Relaxed structures: Fm-3m Al(111) on P4/mbm Mo3B2(110)

12 cells of Al(111) on 3 of Mo3B2(110), with [01-1] along [1-10]; the film is strained by +0.7% and −3.2% in the plane and +1.3% along its normal. The learned potential PET-MAD placed the film on the substrate, for up to three pairs of terminations. DFT then relaxed up to 6 Å on each side of the interface, with the rest of the substrate held and the rest of the film rigid, and the same atoms of each slab alone.

The interface (Al72B36Mo54), relaxed in r2SCAN+rVV10:
162
Lattice="0 8.5 0 -9.4263 0 0 0 0 38.4" pbc="T T F"
B -6.287 2.123 6.542
B -3.144 2.123 6.542
B -0.002 2.123 6.542
Mo -7.855 0.657 7.261
Mo -4.713 0.657 7.261
Mo -1.571 0.657 7.261
Mo -7.857 3.595 7.258
Mo -4.715 3.595 7.258
Mo -1.573 3.595 7.258
B -6.288 5.463 7.325
B -3.146 5.463 7.325
B -0.004 5.463 7.325
B -6.288 7.288 7.327
B -3.146 7.288 7.327
B -0.004 7.288 7.327
B -6.286 2.124 8.257
B -3.143 2.124 8.257
B -0.001 2.124 8.257
Mo -7.857 6.373 8.674
Mo -4.715 6.373 8.674
Mo -1.573 6.373 8.674
Mo -6.286 0 9.355
Mo -3.144 0 9.355
Mo -0.002 0 9.355
Mo -6.286 4.248 9.354
Mo -3.143 4.248 9.354
Mo -0.001 4.248 9.354
Mo -7.856 2.125 9.992
Mo -4.714 2.125 9.992
Mo -1.572 2.125 9.992
B -6.284 6.374 10.527
B -3.142 6.374 10.527
B 0 6.374 10.527
B -6.284 1.168 11.474
B -3.142 1.168 11.474
B 0 1.168 11.474
B -6.284 3.082 11.474
B -3.142 3.082 11.474
B 0 3.082 11.474
Mo -7.855 4.907 11.474
Mo -4.713 4.907 11.474
Mo -1.571 4.907 11.474
Mo -7.855 7.843 11.474
Mo -4.713 7.843 11.474
Mo -1.571 7.843 11.474
B -6.284 6.375 12.431
B -3.142 6.375 12.431
B 0 6.375 12.431
Mo -7.855 2.125 12.942
Mo -4.713 2.125 12.942
Mo -1.571 2.125 12.942
Mo -6.284 4.256 13.585
Mo -3.143 4.256 13.588
Mo -0.002 4.255 13.587
Mo -6.284 8.494 13.585
Mo -3.143 8.493 13.587
Mo -0.002 8.494 13.587
Mo -7.857 6.375 14.255
Mo -4.712 6.375 14.257
Mo -1.573 6.375 14.261
B -6.283 2.125 14.753
B -3.144 2.125 14.755
B -0.003 2.125 14.753
Mo -7.856 0.625 15.704
Mo -4.714 0.62 15.71
Mo -1.574 0.618 15.709
Mo -7.856 3.624 15.703
Mo -4.714 3.629 15.71
Mo -1.574 3.631 15.709
B -6.283 5.416 15.732
B -3.144 5.416 15.744
B -0.003 5.417 15.735
B -6.283 7.334 15.733
B -3.144 7.333 15.743
B -0.003 7.333 15.736
B -9.422 2.124 16.599
B -6.291 2.124 16.601
B -3.144 2.124 16.597
Mo -7.852 6.374 17.117
Mo -4.718 6.374 17.134
Mo -1.574 6.374 17.138
Mo -9.424 0.036 17.887
Mo -6.287 0.037 17.89
Mo -3.146 0.03 17.921
Mo -9.424 4.213 17.883
Mo -6.288 4.212 17.887
Mo -3.146 4.217 17.925
Mo -4.717 2.125 18.245
Mo -1.57 2.124 18.235
Mo -7.857 2.123 18.281
Al -9.38 6.375 19.463
Al -6.325 6.375 19.458
Al -3.153 6.372 19.509
Al -7.854 4.279 20.126
Al -4.757 4.359 20.15
Al -1.538 4.366 20.123
Al -1.551 8.382 20.124
Al -7.852 8.465 20.132
Al -4.744 8.39 20.151
Al -3.128 2.134 20.321
Al -6.221 2.119 20.431
Al -0.083 2.118 20.423
Al -5.542 6.356 22.127
Al -0.893 6.357 22.106
Al -3.211 4.961 22.545
Al -3.212 7.74 22.549
Al -0.855 0.646 22.646
Al -0.858 3.561 22.647
Al -5.585 0.645 22.658
Al -7.92 2.1 22.675
Al -5.581 3.561 22.659
Al -7.94 4.992 22.679
Al -7.94 7.707 22.675
Al -3.239 2.096 22.826
Al -8.68 0.683 24.984
Al -3.966 0.683 24.984
Al -6.323 2.1 24.984
Al -1.61 2.1 24.984
Al -8.68 3.516 24.984
Al -3.966 3.516 24.984
Al -6.323 4.933 24.984
Al -1.61 4.933 24.984
Al -8.68 6.35 24.984
Al -3.966 6.35 24.984
Al -6.323 7.766 24.984
Al -1.61 7.766 24.984
Al -7.109 0.683 27.309
Al -2.395 0.683 27.309
Al -4.752 2.1 27.309
Al -0.039 2.1 27.309
Al -7.109 3.516 27.309
Al -2.395 3.516 27.309
Al -4.752 4.933 27.309
Al -0.039 4.933 27.309
Al -7.109 6.35 27.309
Al -2.395 6.35 27.309
Al -4.752 7.766 27.309
Al -0.039 7.766 27.309
Al -5.503 0.679 29.628
Al -0.79 0.679 29.628
Al -7.86 2.095 29.628
Al -3.147 2.095 29.628
Al -5.503 3.512 29.628
Al -0.79 3.512 29.628
Al -7.86 4.929 29.628
Al -3.147 4.929 29.628
Al -5.503 6.345 29.628
Al -0.79 6.345 29.628
Al -7.86 7.762 29.628
Al -3.147 7.762 29.628
Al -8.628 0.671 31.966
Al -3.915 0.671 31.966
Al -6.271 2.088 31.966
Al -1.558 2.088 31.966
Al -8.628 3.505 31.966
Al -3.915 3.505 31.966
Al -6.271 4.921 31.966
Al -1.558 4.921 31.966
Al -8.628 6.338 31.966
Al -3.915 6.338 31.966
Al -6.271 7.755 31.966
Al -1.558 7.755 31.966

The strained slab of Fm-3m Al(111) alone (Al72), relaxed in r2SCAN+rVV10:
72
Lattice="0 8.5 0 -9.4263 0 0 0 0 25.6" pbc="T T F"
Al -7.179 0.672 6.945
Al -2.466 0.672 6.945
Al -4.823 2.088 6.945
Al -0.11 2.088 6.945
Al -7.179 3.505 6.945
Al -2.466 3.505 6.945
Al -4.823 4.922 6.945
Al -0.11 4.922 6.945
Al -7.179 6.338 6.945
Al -2.466 6.338 6.945
Al -4.823 7.755 6.945
Al -0.11 7.755 6.945
Al -5.614 0.672 9.315
Al -0.901 0.672 9.315
Al -7.971 2.089 9.315
Al -3.258 2.089 9.315
Al -5.614 3.506 9.315
Al -0.901 3.506 9.315
Al -7.971 4.923 9.315
Al -3.258 4.923 9.315
Al -5.614 6.339 9.315
Al -0.901 6.339 9.315
Al -7.971 7.756 9.315
Al -3.258 7.756 9.315
Al -8.719 0.671 11.636
Al -4.006 0.671 11.636
Al -6.362 2.088 11.636
Al -1.649 2.088 11.636
Al -8.719 3.505 11.636
Al -4.006 3.505 11.636
Al -6.362 4.921 11.636
Al -1.649 4.921 11.636
Al -8.719 6.338 11.636
Al -4.006 6.338 11.636
Al -6.362 7.755 11.636
Al -1.649 7.755 11.636
Al -7.148 0.671 13.962
Al -2.435 0.671 13.962
Al -4.791 2.088 13.962
Al -0.078 2.088 13.962
Al -7.148 3.505 13.962
Al -2.435 3.505 13.962
Al -4.791 4.921 13.962
Al -0.078 4.921 13.962
Al -7.148 6.338 13.962
Al -2.435 6.338 13.962
Al -4.791 7.755 13.962
Al -0.078 7.755 13.962
Al -5.543 0.667 16.281
Al -0.829 0.667 16.281
Al -7.899 2.084 16.281
Al -3.186 2.084 16.281
Al -5.543 3.501 16.281
Al -0.829 3.501 16.281
Al -7.899 4.917 16.281
Al -3.186 4.917 16.281
Al -5.543 6.334 16.281
Al -0.829 6.334 16.281
Al -7.899 7.751 16.281
Al -3.186 7.751 16.281
Al -8.667 0.66 18.619
Al -3.954 0.66 18.619
Al -6.311 2.077 18.619
Al -1.597 2.077 18.619
Al -8.667 3.493 18.619
Al -3.954 3.493 18.619
Al -6.311 4.91 18.619
Al -1.597 4.91 18.619
Al -8.667 6.327 18.619
Al -3.954 6.327 18.619
Al -6.311 7.743 18.619
Al -1.597 7.743 18.619

The interface (Al72B36Mo54), relaxed in r2SCAN+rVV10:
162
Lattice="0 8.5 0 -9.4263 0 0 0 0 38.4" pbc="T T F"
B -6.286 5.435 6.843
B -3.144 5.435 6.843
B -0.002 5.435 6.843
B -6.286 7.317 6.842
B -3.144 7.317 6.842
B -0.002 7.317 6.842
Mo -7.857 0.541 6.904
Mo -4.715 0.541 6.904
Mo -1.573 0.541 6.904
Mo -7.855 3.709 6.903
Mo -4.713 3.709 6.903
Mo -1.571 3.709 6.903
B -6.287 2.123 7.596
B -3.144 2.123 7.596
B -0.002 2.123 7.596
Mo -7.856 6.376 8.198
Mo -4.714 6.376 8.198
Mo -1.572 6.376 8.198
Mo -6.286 4.221 8.849
Mo -3.144 4.221 8.849
Mo -0.002 4.221 8.849
Mo -6.286 0.031 8.851
Mo -3.144 0.031 8.851
Mo -0.002 0.031 8.851
Mo -7.856 2.127 9.532
Mo -4.713 2.127 9.532
Mo -1.571 2.127 9.532
B -6.284 6.375 10.036
B -3.142 6.375 10.036
B 0.001 6.375 10.036
B -6.284 1.175 10.986
B -3.142 1.175 10.986
B 0 1.175 10.986
B -6.284 3.077 10.985
B -3.142 3.077 10.985
B 0 3.077 10.985
Mo -7.855 4.911 11.012
Mo -4.713 4.911 11.012
Mo -1.571 4.911 11.012
Mo -7.855 7.842 11.011
Mo -4.713 7.842 11.011
Mo -1.571 7.842 11.011
B -6.284 6.375 11.943
B -3.142 6.375 11.943
B 0 6.375 11.943
Mo -7.855 2.125 12.454
Mo -4.713 2.125 12.454
Mo -1.571 2.125 12.454
Mo -9.42 0.004 13.093
Mo -3.149 0.006 13.094
Mo -9.42 4.246 13.094
Mo -3.148 4.244 13.094
Mo -6.284 4.252 13.098
Mo -6.284 8.498 13.098
Mo -7.844 6.375 13.793
Mo -4.723 6.375 13.788
Mo -1.569 6.375 13.762
B -9.425 2.125 14.292
B -6.284 2.125 14.29
B -3.146 2.125 14.295
Mo -1.573 0.618 15.248
Mo -1.573 3.633 15.248
B -9.409 5.396 15.203
B -6.282 5.406 15.244
B -3.155 5.395 15.198
B -6.282 7.344 15.245
B -9.409 7.354 15.202
B -3.154 7.355 15.198
Mo -7.847 0.63 15.258
Mo -4.722 0.628 15.257
Mo -7.847 3.62 15.258
Mo -4.722 3.622 15.257
B -6.288 2.124 16.148
B -0.019 2.126 16.143
B -3.128 2.125 16.157
Mo -1.568 6.375 16.561
Mo -7.858 6.375 16.661
Mo -4.697 6.375 16.656
Mo -3.148 4.252 17.415
Mo -0.008 4.264 17.414
Mo -3.146 8.498 17.413
Mo -0.01 8.487 17.412
Mo -6.29 4.255 17.48
Mo -6.29 8.492 17.485
Mo -7.879 2.124 17.777
Mo -4.721 2.123 17.785
Mo -1.564 2.128 17.832
B -2.996 6.376 18.205
B -0.137 6.376 18.236
B -6.239 6.37 18.368
Al -1.643 4.984 19.52
Al -1.64 7.755 19.519
Al -4.198 6.362 19.893
Al -4.027 0.668 19.956
Al -8.784 0.751 19.968
Al -6.372 2.117 19.955
Al -8.792 3.48 19.97
Al -4.02 3.562 19.958
Al -6.46 4.964 20.09
Al -6.46 7.766 20.093
Al -8.772 6.362 20.161
Al -1.747 2.108 20.384
Al -2.439 6.364 22.102
Al -7.174 0.705 22.31
Al -4.824 2.115 22.29
Al -7.174 3.525 22.309
Al -0.144 4.923 22.281
Al -4.82 4.969 22.267
Al -4.82 7.759 22.267
Al -0.144 7.806 22.28
Al -2.505 0.627 22.351
Al -0.083 2.114 22.36
Al -2.505 3.599 22.35
Al -7.192 6.364 22.375
Al -5.591 0.697 24.615
Al -0.878 0.697 24.615
Al -7.947 2.114 24.615
Al -3.234 2.114 24.615
Al -5.591 3.531 24.615
Al -0.878 3.531 24.615
Al -7.947 4.947 24.615
Al -3.234 4.947 24.615
Al -5.591 6.364 24.615
Al -0.878 6.364 24.615
Al -7.947 7.781 24.615
Al -3.234 7.781 24.615
Al -8.733 0.697 26.941
Al -4.02 0.697 26.941
Al -6.376 2.114 26.941
Al -1.663 2.114 26.941
Al -8.733 3.531 26.941
Al -4.02 3.531 26.941
Al -6.376 4.947 26.941
Al -1.663 4.947 26.941
Al -8.733 6.364 26.941
Al -4.02 6.364 26.941
Al -6.376 7.781 26.941
Al -1.663 7.781 26.941
Al -7.128 0.693 29.259
Al -2.414 0.693 29.259
Al -4.771 2.11 29.259
Al -0.058 2.11 29.259
Al -7.128 3.526 29.259
Al -2.414 3.526 29.259
Al -4.771 4.943 29.259
Al -0.058 4.943 29.259
Al -7.128 6.36 29.259
Al -2.414 6.36 29.259
Al -4.771 7.776 29.259
Al -0.058 7.776 29.259
Al -5.539 0.686 31.597
Al -0.826 0.686 31.597
Al -7.896 2.103 31.597
Al -3.182 2.103 31.597
Al -5.539 3.519 31.597
Al -0.826 3.519 31.597
Al -7.896 4.936 31.597
Al -3.182 4.936 31.597
Al -5.539 6.352 31.597
Al -0.826 6.352 31.597
Al -7.896 7.769 31.597
Al -3.182 7.769 31.597

The interface (Al72B36Mo54), relaxed in r2SCAN+rVV10:
162
Lattice="0 8.5 0 -9.4263 0 0 0 0 38.4" pbc="T T F"
Mo -7.854 2.123 6.766
Mo -4.712 2.123 6.766
Mo -1.57 2.123 6.766
Mo -6.284 0.018 7.16
Mo -3.142 0.018 7.16
Mo 0 0.018 7.16
Mo -9.423 4.234 7.163
Mo -6.281 4.234 7.163
Mo -3.139 4.234 7.163
Mo -7.857 6.375 7.91
Mo -4.715 6.375 7.91
Mo -1.572 6.375 7.91
B -6.284 2.126 8.366
B -3.142 2.126 8.366
B 0 2.126 8.366
Mo -7.855 0.619 9.276
Mo -4.713 0.619 9.276
Mo -1.571 0.619 9.276
Mo -7.854 3.633 9.276
Mo -4.712 3.633 9.276
Mo -1.57 3.633 9.276
B -6.285 5.431 9.274
B -3.143 5.431 9.274
B -0.001 5.431 9.274
B -6.285 7.319 9.273
B -3.143 7.319 9.273
B 0 7.319 9.273
B -6.284 2.124 10.231
B -3.142 2.124 10.231
B 0 2.124 10.231
Mo -7.856 6.375 10.767
Mo -4.714 6.375 10.767
Mo -1.572 6.375 10.767
Mo -6.287 4.256 11.405
Mo -3.145 4.256 11.405
Mo -0.003 4.256 11.405
Mo -6.285 8.492 11.405
Mo -3.143 8.492 11.405
Mo -0.001 8.492 11.405
Mo -7.855 2.125 12.051
Mo -4.713 2.125 12.051
Mo -1.571 2.125 12.051
B -6.284 6.375 12.562
B -3.142 6.375 12.562
B 0 6.375 12.562
B -6.288 1.179 13.533
B -3.141 1.18 13.533
B -0.001 1.178 13.542
B -6.287 3.07 13.534
B -3.142 3.069 13.534
B -0.001 3.072 13.541
Mo -7.864 4.886 13.522
Mo -4.715 4.879 13.517
Mo -1.565 4.884 13.521
Mo -7.864 7.864 13.522
Mo -4.714 7.869 13.517
Mo -1.565 7.866 13.52
B -6.287 6.375 14.453
B -3.143 6.375 14.452
B -0.002 6.375 14.459
Mo -7.862 2.126 14.989
Mo -4.715 2.123 14.97
Mo -1.57 2.126 14.989
Mo -6.304 4.265 15.649
Mo -6.307 8.484 15.648
Mo -3.127 8.485 15.649
Mo -3.13 4.265 15.651
Mo -0.002 4.257 15.691
Mo -0.002 8.494 15.694
Mo -7.872 6.374 16.241
Mo -4.717 6.376 16.218
Mo -1.557 6.375 16.241
B -9.425 2.128 16.84
B -6.284 2.123 16.792
B -3.153 2.124 16.795
Mo -4.719 0.557 17.715
Mo -4.72 3.686 17.711
B -6.34 5.474 17.727
B -3.085 5.474 17.73
B -6.342 7.276 17.73
B -3.083 7.277 17.732
Mo -7.842 0.617 17.824
Mo -1.589 0.63 17.822
Mo -7.836 3.636 17.828
Mo -1.592 3.628 17.824
B -0.007 5.497 17.793
B -0.007 7.254 17.783
B -6.162 2.119 18.537
B -3.289 2.121 18.541
B -9.424 2.134 18.624
Al -4.705 6.379 19.11
Al -6.96 5.048 20.002
Al -2.412 5.046 20.008
Al -9.419 6.418 19.982
Al -6.933 7.774 20.004
Al -2.439 7.778 20.015
Al -9.415 0.515 20.12
Al -9.417 3.806 20.094
Al -2.103 2.166 20.229
Al -4.693 0.879 20.262
Al -7.327 2.165 20.256
Al -4.691 3.532 20.29
Al -3.088 0.702 22.43
Al -0.707 2.17 22.444
Al -3.084 3.642 22.434
Al -5.502 5.043 22.406
Al -0.755 5.041 22.408
Al -7.835 6.421 22.363
Al -3.153 6.422 22.372
Al -5.496 7.812 22.389
Al -0.756 7.793 22.416
Al -7.837 0.717 22.472
Al -5.481 2.176 22.499
Al -7.838 3.626 22.469
Al -6.225 0.755 24.752
Al -1.512 0.755 24.752
Al -8.581 2.172 24.752
Al -3.868 2.172 24.752
Al -6.225 3.588 24.752
Al -1.512 3.588 24.752
Al -8.581 5.005 24.752
Al -3.868 5.005 24.752
Al -6.225 6.422 24.752
Al -1.512 6.422 24.752
Al -8.581 7.838 24.752
Al -3.868 7.838 24.752
Al -9.367 0.755 27.078
Al -4.654 0.755 27.078
Al -7.01 2.172 27.078
Al -2.297 2.172 27.078
Al -9.367 3.588 27.078
Al -4.654 3.588 27.078
Al -7.01 5.005 27.078
Al -2.297 5.005 27.078
Al -9.367 6.422 27.078
Al -4.654 6.422 27.078
Al -7.01 7.838 27.078
Al -2.297 7.838 27.078
Al -7.761 0.751 29.396
Al -3.048 0.751 29.396
Al -5.405 2.168 29.396
Al -0.692 2.168 29.396
Al -7.761 3.584 29.396
Al -3.048 3.584 29.396
Al -5.405 5.001 29.396
Al -0.692 5.001 29.396
Al -7.761 6.418 29.396
Al -3.048 6.418 29.396
Al -5.405 7.834 29.396
Al -0.692 7.834 29.396
Al -6.173 0.744 31.734
Al -1.46 0.744 31.734
Al -8.53 2.16 31.734
Al -3.816 2.16 31.734
Al -6.173 3.577 31.734
Al -1.46 3.577 31.734
Al -8.53 4.994 31.734
Al -3.816 4.994 31.734
Al -6.173 6.41 31.734
Al -1.46 6.41 31.734
Al -8.53 7.827 31.734
Al -3.816 7.827 31.734
